Relaxed structures: amorphous Sb28Ge23P14Te35

A learned potential made each cell by melting and quenching, and DFT then relaxed it at 0 K.

A cell of the glass, with its volume free (23 Ge, 14 P, 28 Sb and 35 Te atoms), relaxed in r2SCAN+rVV10:
100
Lattice="14.5248 0 0 0 14.5248 0 0 0 14.5248" pbc="T T T"
Te 13.544 12.33 0.15
Sb 4.825 14.512 0.224
Sb 2.174 4.614 0.329
Sb 12.542 5.186 0.717
Sb 7.328 10.725 0.921
Te 9.965 3.055 1.003
Ge 7.475 6.262 0.991
Ge 4.227 7.929 1.128
Ge 11.958 9.361 1.501
Sb 0.452 6.561 1.558
Te 3.05 11.614 1.575
Sb 4.642 5.385 1.702
Ge 0.868 13.941 1.719
Te 9.902 7.52 1.889
Sb 0.186 10.276 1.851
Te 13.712 1.794 2.087
Te 3.014 1.432 2.609
Te 6.723 13.999 2.751
Sb 10.622 13.918 2.939
Ge 3.852 9.522 2.98
Te 10.872 11.136 3.197
Ge 1.522 3.559 3.525
Sb 5.607 1.897 3.714
P 11.381 4.904 3.953
Te 1.747 8.594 4.248
Te 0.212 12.994 4.181
Te 3.545 5.244 4.379
Te 7.718 5.238 4.35
Sb 12.795 0.67 4.572
Sb 13.734 5.661 4.602
Ge 10.017 6.8 4.613
Te 7.737 10.376 4.583
Sb 8.824 2.479 4.798
Te 12.805 8.369 4.909
Ge 5.273 9.842 4.998
Ge 7.005 12.879 5.224
P 11.216 3.256 5.328
Ge 2.184 0.111 5.494
Te 9.526 13.9 5.557
Te 0.906 2.494 5.972
Te 4.092 11.893 6.14
Te 5.051 1.172 6.391
P 5.172 7.982 6.499
Sb 1.686 10.374 6.52
Sb 4.069 3.797 6.926
Sb 6.77 5.187 7.12
Ge 12.403 7.592 7.401
Te 13.67 5.239 7.467
Te 8.255 2.727 7.596
Ge 10.961 3.971 7.686
Te 9.861 6.661 7.664
Te 9.898 11.056 7.657
Ge 3.38 8.759 7.864
Te 1.277 13.496 7.919
Te 11.895 0.788 7.968
Sb 12.5 12.113 8.054
Te 6.732 8.985 8.226
Te 13.673 9.407 8.777
Sb 14.424 1.236 8.978
Te 2.198 6.758 8.999
P 4.763 10.027 9.395
Te 3.142 2.751 9.743
P 5.712 5.365 10.021
Te 5.978 13.938 9.986
Te 10.168 9.611 10.075
Ge 7.269 1.666 10.523
Sb 3.236 14.46 10.46
Sb 10.285 3.643 10.646
Ge 9.948 6.42 10.619
Te 9.834 13.902 10.808
Sb 13.109 4.11 10.927
Ge 5.422 3.252 11.05
Ge 3.877 6.476 11
Sb 12.007 12.088 10.961
P 4.692 8.72 11.182
Te 1.542 10.922 11.17
Ge 7.46 6.229 11.347
Ge 7.903 10.456 11.304
Te 13.212 6.852 11.358
Te 13.803 14.431 11.524
P 6.683 8.402 12.081
Ge 1.999 6.252 12.704
P 7.741 1.495 12.87
Te 3 1.294 12.97
Sb 3.601 10.336 12.955
Ge 1.156 13.011 12.981
Ge 9.086 3.403 13.073
Sb 6.385 12.477 13.208
Sb 11.1 6.937 13.338
P 5.404 3.763 13.409
P 7.303 4.966 13.381
Sb 13.896 3.289 13.545
Sb 9.451 10.72 13.544
Sb 9.004 13.776 13.541
P 11.662 9.472 13.61
P 2.539 8.214 14.004
Sb 11.934 1.326 14.403
P 6.387 2.094 14.478
Ge 6.429 8.375 14.511
P 0.452 8.571 14.453

A cell of the glass, with its volume free (23 Ge, 14 P, 28 Sb and 35 Te atoms), relaxed in r2SCAN+rVV10:
100
Lattice="14.4379 0 0 0 14.4379 0 0 0 14.4379" pbc="T T T"
Ge 12.642 2.751 0.136
Te 7.559 5.866 0.304
Sb 4.176 7.553 0.252
Te 0.7 13.323 0.523
Te 1.025 5.76 0.577
Te 5.001 12.9 1.085
Ge 11.095 13.293 1.158
Te 2.447 2.671 1.425
Ge 8.928 7.834 1.608
Sb 5.197 2.121 1.86
P 11.121 6.153 2.026
Ge 12.749 7.907 2.042
Ge 13.247 14.259 2.086
P 13.602 2.2 2.228
Te 11.577 10.274 2.192
Sb 5.762 4.948 2.463
Sb 2.569 12.462 2.461
Te 4.608 8.909 2.637
Sb 8.133 0.807 3.034
P 11.652 2.776 3.116
Ge 6.401 13.179 3.337
Te 7.628 10.844 3.383
P 10.125 13.727 3.426
P 12.266 4.878 3.484
Te 1.121 9.861 3.471
Ge 7.974 7.245 4.078
Te 14.28 7.436 4.123
Te 2.772 0.249 4.172
Te 3.413 5.043 4.185
Te 7.949 4.571 4.269
P 13.554 13.417 4.298
Sb 13.143 10.865 4.584
Ge 9.682 11.764 4.783
P 14.32 2.038 4.932
Ge 3.826 7.596 4.988
P 12.172 2.21 5.229
Te 10.413 7.771 5.214
Ge 11.581 14.333 5.239
Ge 4.981 13.541 5.4
Sb 10.85 5.003 5.683
Te 4.14 10.951 5.665
P 6.286 7.79 5.762
Sb 8.186 1.406 5.884
Sb 0.911 4.216 5.852
Ge 0.661 14.425 6.012
Te 5.449 1.906 6.19
Ge 6.621 10.145 6.303
Te 7.965 13.049 6.582
Te 0.727 10.954 7.381
Te 13.038 5.036 7.582
P 7.214 6.937 7.595
Te 2.222 2.472 7.716
Sb 5.943 4.382 7.749
Sb 14.237 7.989 7.771
Sb 9.186 8.708 7.919
Sb 10.588 13.935 7.888
Te 2.365 6.789 7.958
Sb 3.047 12.592 8.098
Te 11.284 11.235 8.323
P 5.795 9.655 8.747
Ge 10.332 4.192 8.847
Te 13.284 0.229 8.9
P 5.617 7.495 9.015
Te 7.914 3.031 9.172
Te 5.622 14.387 9.189
Ge 1.922 4.528 9.473
Sb 10.658 6.802 9.562
Sb 13.68 11.917 9.836
P 4.339 4.068 9.861
Ge 3.843 1.681 10.064
Te 7.852 10.218 10.108
Sb 3.908 10.7 10.127
Te 1.664 13.933 10.459
Te 14.056 8.361 10.666
Te 9.025 14.124 10.702
P 11.168 3.368 10.918
Ge 2.315 8.27 11.127
Sb 13.497 4.319 11.214
Ge 6.426 7.14 11.269
Sb 5.761 12.574 11.398
Ge 8.891 6.703 11.528
Sb 11.533 0.641 11.593
Ge 9.879 11.699 11.78
Sb 5.198 4.892 12.153
Sb 2.251 5.396 12.404
Ge 3.991 1.296 12.51
Sb 14.245 1.884 12.599
Te 12.406 12.331 12.633
Sb 9.329 4.356 12.737
Sb 3.246 13.19 12.738
Sb 5.702 9.219 12.782
Te 10 8.554 13.052
Ge 2.218 2.803 13.294
Te 6.278 1.703 13.716
Te 2.115 9.408 13.698
Sb 11.809 5.293 14.026
Sb 14.02 7.945 14.033
Te 8.335 12.109 13.995
Te 10.424 1.263 14.332
Ge 7.886 9.551 14.391

A cell of the glass, with its volume free (23 Ge, 14 P, 28 Sb and 35 Te atoms), relaxed in r2SCAN+rVV10:
100
Lattice="14.4006 0 0 0 14.4006 0 0 0 14.4006" pbc="T T T"
Te 12.557 5.319 0.198
Ge 0.324 10.843 0.275
P 0.248 14.355 0.279
Ge 2.514 13.562 0.364
Ge 14.261 2.26 0.528
P 0.386 8.497 0.564
Ge 3.676 9.793 0.791
Te 8.667 9.509 0.942
Te 4.29 2.38 0.988
Sb 6.652 0.623 1.106
Ge 12.336 8.187 1.146
Sb 8.112 3.098 1.374
Sb 5.662 6.875 1.376
Sb 11.738 2.77 1.585
P 2.033 8.508 2.024
Sb 2.938 6.059 2.182
Sb 9.834 11.849 2.178
Sb 5.423 11.193 2.314
P 12.227 10.62 2.429
P 1.052 3.012 2.473
P 14.237 11.429 2.517
Ge 14.034 13.798 2.454
Te 9.584 5.88 2.652
Te 3.438 13.255 2.844
Te 11.594 0.06 2.968
P 13.608 3.63 3.543
P 14.225 5.777 3.55
P 12.943 7.575 3.626
Te 7.59 14.244 3.769
Sb 7.07 6.484 3.869
Sb 1.219 0.986 4.079
Te 6.383 3.763 4.155
Ge 10.767 7.246 4.511
Te 5.334 9.603 4.604
Te 9.492 9.601 4.684
Ge 11.937 10.642 4.77
Sb 1.943 9.533 5.173
Sb 3.598 3.389 5.322
Sb 5.432 0.58 5.422
P 13.857 2.436 5.432
Te 3.248 6.373 5.369
Ge 13.675 8.985 5.425
Te 10.595 2.608 5.732
Ge 0.684 5.838 5.74
Sb 12.221 13.065 6.021
Te 1.609 12.279 6.054
Sb 9.601 14.369 6.294
P 1.002 3.641 6.49
Sb 8.329 4.065 6.668
Sb 4.843 12.397 6.751
Te 10.788 6.323 6.886
P 6.652 2.051 7.323
Sb 7.432 9.13 7.37
Te 7.728 12.11 7.366
Te 6.176 6.384 7.627
Sb 13.739 7.33 7.572
Te 1.959 8.728 7.99
Sb 4.345 2.94 8.057
Te 11.659 11.152 8.113
Ge 3.584 5.694 8.403
Te 0.135 0.148 8.472
Sb 0.616 11.593 8.642
Sb 11.764 2.426 8.807
Ge 9.899 0.44 8.919
Te 0.482 4.134 8.851
Sb 3.725 14.177 8.871
Te 5.223 9.852 9.068
Ge 7.492 1.099 9.346
Te 9.582 4.24 9.487
Te 9.413 8.728 9.637
Ge 6.852 11.727 9.968
Ge 6.857 5.82 10.187
P 5.952 13.898 10.162
Sb 11.071 12.84 10.304
Te 2.693 12.145 10.628
Ge 9.087 11.05 10.899
Te 4.294 5.87 11.122
Sb 0.316 0.014 11.31
Te 6.531 2.652 11.253
Te 13.605 7.246 11.286
Ge 7.344 7.994 11.374
Sb 3.26 8.552 11.457
Te 12.424 1.823 11.61
Te 2.297 2.06 11.638
Sb 10.73 4.786 12.327
Ge 6.222 0.23 12.46
Sb 11.717 8.823 12.685
Te 12.95 11.317 12.814
Ge 14.375 3.794 12.907
Te 5.717 11.47 12.874
Ge 1.228 7.483 12.955
Ge 3.85 0.724 13.318
Te 8.618 6.484 13.298
Ge 8.282 11.078 13.285
Ge 5.2 8.821 13.367
Te 9.814 2.358 13.567
Te 2.165 5.216 13.908
P 2.43 11.354 13.913
Sb 6.244 4.548 14.104
Te 9.418 13.297 14.133

A cell of the glass, with its volume free (23 Ge, 14 P, 28 Sb and 35 Te atoms), relaxed in r2SCAN+rVV10:
100
Lattice="14.4451 0 0 0 14.4451 0 0 0 14.4451" pbc="T T T"
Te 2.022 3.29 0.003
Ge 4.001 10.416 0.149
Te 5.603 5.34 0.337
Te 7.677 1.263 0.419
Sb 7.569 10.196 0.449
Sb 5.654 12.373 0.866
Ge 9.748 2.984 0.985
Te 13.151 1.405 1.155
Ge 11.245 12.393 1.792
P 4.078 8.891 2.039
Te 13.794 11.918 1.966
Sb 11.259 6.074 2.059
Sb 12.424 8.745 2.089
Sb 2.603 13.736 2.124
Sb 3.683 1.958 2.25
Sb 2.282 6.18 2.3
Ge 0.284 4.193 2.356
Ge 7.816 13.717 2.514
P 1.077 8.44 2.688
Te 10.098 10.214 2.787
P 6.038 9.395 2.865
Te 10.336 0.108 3.09
Sb 7.024 6.969 3.216
Sb 0.013 14.417 3.337
P 2.633 9.773 3.467
Te 8.72 3.503 3.732
P 12.918 5.056 3.795
Te 1.727 2.643 4.173
P 13.938 8.658 4.198
Te 6.09 0.495 4.283
Ge 4.34 12.872 4.439
Ge 5.851 10.872 4.725
Sb 11.476 3.21 4.811
Ge 3.03 6.251 4.83
Te 9.204 7.344 4.914
Sb 8.33 11.697 5.179
Te 5.532 5.572 5.3
Ge 13.861 6.563 5.345
P 3.142 8.619 5.298
Te 11.703 12.727 5.715
Te 0.705 12.615 6.018
P 4.963 9.356 6.288
Sb 7.969 2.916 6.42
Ge 1.371 5.456 6.459
Sb 9.759 0.621 6.6
Sb 11.835 9.85 6.601
Te 13.796 2.151 6.704
P 1.626 9.35 6.77
Sb 3.342 13.133 7.003
Te 3.828 2.621 7.11
Sb 10.236 4.675 7.053
Sb 8.959 9.522 7.051
Ge 6.274 7.449 7.274
Sb 7.516 13.403 7.352
Te 12.466 7.044 7.526
Ge 3.43 10.531 7.777
Ge 1.666 7.348 8.023
Sb 13.157 13.391 8.053
Ge 1.303 3.444 8.16
Ge 12.026 3.151 8.456
P 6.96 4.795 9.006
Te 4.122 7.119 9.002
Te 8.918 11.711 9.174
Te 10.729 0.91 9.295
Sb 12.015 10.951 9.285
Ge 4.671 2.242 9.499
P 6.97 2.658 9.518
Te 0.542 10.511 9.699
Te 1.212 0.288 9.759
Ge 9.223 5.056 9.774
Sb 0.005 7.711 10.136
Te 9.013 7.69 10.223
Te 13.522 4.259 10.323
Te 5.148 12.307 10.306
Sb 3.514 9.785 10.409
Ge 3.667 0.169 10.573
Te 3.775 4.156 11.124
Sb 6.199 5.963 11.189
Sb 13.411 1.266 11.462
P 7.175 2.559 11.726
P 8.12 4.462 12.036
Sb 11.025 6.7 12.246
Ge 8.972 0.933 12.341
Te 1.837 7.205 12.291
Te 13.006 12.844 12.285
Te 12.362 9.142 12.587
Te 8.97 11.415 12.668
Sb 6.294 13.455 12.727
P 3.938 0.228 12.882
Te 10.868 2.816 12.874
Te 5.623 9.063 13.07
Te 1.803 11.036 13.339
Sb 4.828 2.796 13.461
Ge 0.475 1.228 13.709
Sb 10.717 13.39 13.774
Ge 2.034 13.681 13.921
Ge 14.397 8.077 14.127
Te 9.166 7.221 14.347
Ge 8.142 4.75 14.391
Te 13.176 5.548 14.385

A cell of the glass, with its volume free (23 Ge, 14 P, 28 Sb and 35 Te atoms), relaxed in r2SCAN+rVV10:
100
Lattice="14.4688 0 0 0 14.4688 0 0 0 14.4688" pbc="T T T"
Sb 6.365 3.822 0.028
Te 0.792 1.299 0.428
P 11.161 6.158 0.469
Te 7.595 0.659 0.563
Te 2.479 11.676 0.689
Ge 12.737 0.386 0.973
P 8.278 7.058 1.222
Te 2.88 7.92 1.636
Sb 7.041 9.269 1.71
Te 3.986 3.596 1.753
P 6.712 5.681 1.815
P 10.963 7.953 1.757
Te 11.031 2.778 2.131
Sb 4.661 0.891 2.269
Ge 13.019 11.066 2.264
Te 9.771 13.213 2.296
Te 14.052 5.036 2.434
Sb 13.369 8.458 2.456
Ge 1.994 0.787 2.695
Ge 0.897 11.615 2.708
P 7.697 4.103 3.044
Te 5.37 11.926 2.957
Ge 8.958 1.257 3.145
P 13.246 14.399 3.332
Sb 5.108 7.48 3.352
Ge 1.6 6.431 3.453
Sb 9.979 5.029 3.631
Sb 8.943 9.95 3.853
P 0.756 13.647 3.853
Sb 11.808 12.478 4.174
Ge 4.41 9.912 4.435
Ge 1.964 10.193 4.407
Te 1.409 2.683 4.466
Sb 7.618 12.476 4.631
Te 5.703 1.39 4.892
Ge 6.254 4.042 4.904
Sb 3.652 5.061 4.873
Ge 12.863 1.734 4.987
Ge 0.841 8.147 5.205
Sb 3.351 13.551 5.532
Te 7.967 7.945 5.552
Te 12.939 9.202 5.551
Te 10.271 0.969 5.886
Sb 10.304 3.811 6.287
P 1.907 11.561 6.327
Te 14.096 4.884 6.709
P 14.11 0.482 6.891
Sb 2.104 1.33 6.917
Sb 5.193 9.908 7.022
Te 7.649 4.328 7.104
Te 4.355 6.888 7.087
Te 10.088 11.287 7.074
Te 5.697 12.781 7.052
Sb 14.03 12.349 7.348
Sb 11.542 7.095 7.41
Sb 1.814 7.995 7.722
P 2.795 10.42 7.963
Sb 9.259 8.798 8.13
P 14.373 3.718 8.844
Ge 13.25 1.521 8.881
Te 7.349 0.871 9.13
Ge 11.554 12.188 9.227
Sb 13.326 8.517 9.272
Sb 2.427 4.416 9.5
Te 10.521 5.388 9.601
Ge 1.044 12.611 9.641
Te 3.532 13.628 9.625
Te 7.376 11.47 9.833
Sb 10.634 1.949 10.137
Ge 12.926 4.868 10.339
Te 5.17 6.224 10.345
Ge 4.778 11.217 10.51
Sb 6.45 2.978 10.626
Ge 3.531 8.493 10.692
Te 11.198 9.919 10.655
Te 14.405 0.181 10.862
Ge 1.741 6.548 11.12
P 13.85 6.817 11.157
Ge 7.616 13.698 11.322
Te 1.041 10.726 11.429
Te 10.46 13.774 11.352
Sb 2.029 2.955 11.957
Sb 7.571 8.834 12.081
Te 12.509 3.05 12.189
Te 8.799 3.378 12.238
Ge 3.185 13.817 12.339
Te 4.579 1.734 12.592
Te 5.236 12.22 13
Sb 4.92 6.004 13.119
P 10.4 7.057 13.056
Sb 4.834 8.951 13.249
Ge 0.816 12.838 13.382
Sb 2.222 5.325 13.532
P 8.283 6.786 13.516
Te 8.698 10.578 14.049
Ge 9.865 1.547 14.053
Ge 11.071 9.154 14.102
Sb 13.568 5.873 14.163
Te 14.338 8.604 14.16
Te 12.697 12.221 14.408

A cell of the glass, with its volume free (23 Ge, 14 P, 28 Sb and 35 Te atoms), relaxed in r2SCAN+rVV10:
100
Lattice="14.3317 0 0 0 14.3317 0 0 0 14.3317" pbc="T T T"
Sb 5.89 13.294 0.015
Sb 2.966 2.025 0.149
Sb 12.571 8.568 0.13
Sb 12.497 13.308 0.461
Te 4.845 5.746 0.626
Te 5.49 10.197 0.584
Te 10.371 2.239 0.661
Ge 9.775 6.182 1.068
Sb 8.958 10.966 1.052
Te 0.863 12.741 1.147
Te 1.66 8.316 1.308
Sb 11.799 10.813 1.826
P 11.944 6.994 2.085
Te 3.912 14.181 2.056
Te 1.101 4.765 2.235
Ge 12.768 4.74 2.252
Te 8.934 3.84 2.492
Sb 4.229 7.795 2.626
Te 8.366 7.903 2.616
Sb 6.153 1.566 2.793
Sb 12.956 1.72 2.919
Te 7.371 12.22 3.095
Te 4.581 3.683 3.646
Sb 1.429 2.192 3.705
Ge 10.973 8.393 3.825
Sb 0.177 11.88 3.877
Te 2.896 10.461 4.115
Te 11.994 13.543 4.166
Sb 0.907 7.211 4.449
Ge 8.356 5.738 4.566
P 3.33 6.237 4.578
P 12.253 4.852 4.695
Ge 11.488 2.568 5.07
P 10.68 6.34 5.142
Sb 8.608 13.756 5.248
P 6.166 8.762 5.304
Te 1.382 13.876 5.539
Te 6.094 0.782 5.626
Te 13.034 9.283 5.624
P 9.618 10.164 5.844
P 13.988 5.465 5.906
Sb 4.034 12.281 5.969
Ge 0.847 3.422 6.104
Ge 4.192 7.751 6.17
P 7.587 7.381 6.271
Te 8.847 3.542 6.445
Ge 1.968 8.738 6.458
P 6.045 10.488 6.664
Ge 11.541 11.16 6.781
Ge 8.127 11.634 6.876
Ge 12.545 13.638 6.934
Sb 6.084 3.492 7.036
Te 13.107 2.276 7.247
P 10.893 6.688 7.25
Ge 9.399 8.556 7.594
Sb 0.811 10.82 7.692
Te 10.117 0.198 8.026
Sb 2.672 4.011 7.991
P 6.723 6.365 8.009
Ge 13.353 6.611 7.987
Te 3.115 0.96 8.368
P 4.796 7.268 8.39
Ge 9.575 5.063 8.484
Te 1.703 6.859 8.571
Ge 5.192 9.623 8.721
Sb 3.329 11.631 8.783
Te 11.199 10.239 9.331
Te 6.331 13.931 9.297
Sb 8.755 12.372 9.446
Sb 13.864 9.04 9.62
Sb 6.925 2.399 9.679
Ge 8.227 7.263 9.737
Te 13.758 13.575 9.723
Ge 11.177 3.702 9.938
Ge 13.359 4.937 9.913
Ge 1.028 3.449 10.072
Ge 1.304 0.999 10.31
Te 7.012 9.702 10.589
Ge 4.557 1.678 10.889
Sb 10.887 7.19 10.949
Sb 11.23 1.22 11.105
Te 6.801 5.345 11.255
Te 2.956 3.972 11.808
P 10.508 4.848 11.913
Te 3.382 8.193 11.867
Sb 12.227 12.438 11.968
Te 14.322 10.411 12.111
Te 13.768 6.367 12.161
Te 4.058 12.716 12.162
Sb 8.757 1.913 12.658
Sb 1.778 14.295 12.81
Te 13.326 2.206 12.855
P 8.569 4.552 12.868
Sb 5.942 7.771 13.163
Te 9.961 8.629 13.151
Te 9.017 12.88 13.289
Te 5.697 1.954 13.636
Ge 12.121 4.501 13.744
Ge 2.257 6.259 13.669
Sb 2.821 10.37 13.759
